Relaxed point defects in Ti5Sb3Cu (P63/mcm)

Each is one defect in a periodic cell, named by the atoms that it adds and removes. Nearby atoms may have rearranged, and its site needn't be the most stable one. Unless it was free, the lattice is the bulk crystal's, which may come from another functional.

One interstitial O atom (Cu6OSb18Ti30), relaxed in r2SCAN with the lattice free:
55
Lattice="8.16 0 5.5184 -4.08 7.0668 5.5184 -4.08 -7.0668 5.5184" pbc="T T T"
Cu -0.006 0.015 2.272
Ti -3.005 -5.18 4.115
Sb -1.604 -2.752 4.142
Ti 1.011 -1.747 4.148
Ti -2.04 0.015 4.148
O -0.006 0.015 4.134
Sb 3.189 0.015 4.142
Ti 5.992 0.015 4.115
Ti 1.011 1.777 4.148
Sb -1.604 2.782 4.142
Ti -3.005 5.209 4.115
Ti -0.01 -4.704 5.526
Ti 4.083 -2.341 5.526
Cu -0.006 0.015 5.997
Sb -2.553 -4.396 6.914
Sb 1.54 -2.663 6.886
Sb -3.098 0.015 6.886
Sb 5.088 0.015 6.914
Sb 1.54 2.692 6.886
Sb -2.553 4.426 6.914
Ti -1.148 -1.964 6.978
Ti 2.279 0.015 6.978
Ti -1.148 1.993 6.978
Ti -0.013 -4.688 8.259
Ti -4.075 -2.343 8.259
Ti 4.071 -2.331 8.259
Ti -4.075 2.372 8.259
Ti 4.071 2.36 8.259
Ti -0.013 4.718 8.259
Cu -0.006 0.015 8.354
Sb 2.499 -4.325 9.612
Sb -5.017 0.015 9.612
Sb 2.499 4.354 9.612
Sb -1.591 -2.73 9.677
Ti 1.076 -1.859 9.66
Ti -2.17 0.015 9.66
Sb 3.163 0.015 9.677
Ti 1.076 1.889 9.66
Sb -1.591 2.759 9.677
Ti 0.003 -4.696 11.045
Ti -4.09 -2.333 11.045
Ti 4.069 -2.348 11.045
Cu -0.006 0.015 11.034
Ti 4.069 2.378 11.045
Ti 2.934 -5.077 12.322
Ti -5.886 0.015 12.322
Ti 2.934 5.107 12.322
Sb 1.539 -2.661 12.4
Ti -1.105 -1.888 12.398
Sb -3.096 0.015 12.4
Ti 2.191 0.015 12.398
Ti -1.105 1.918 12.398
Sb 1.539 2.691 12.4
Cu -0.006 0.015 13.769
Cu -0.006 0.015 16.462
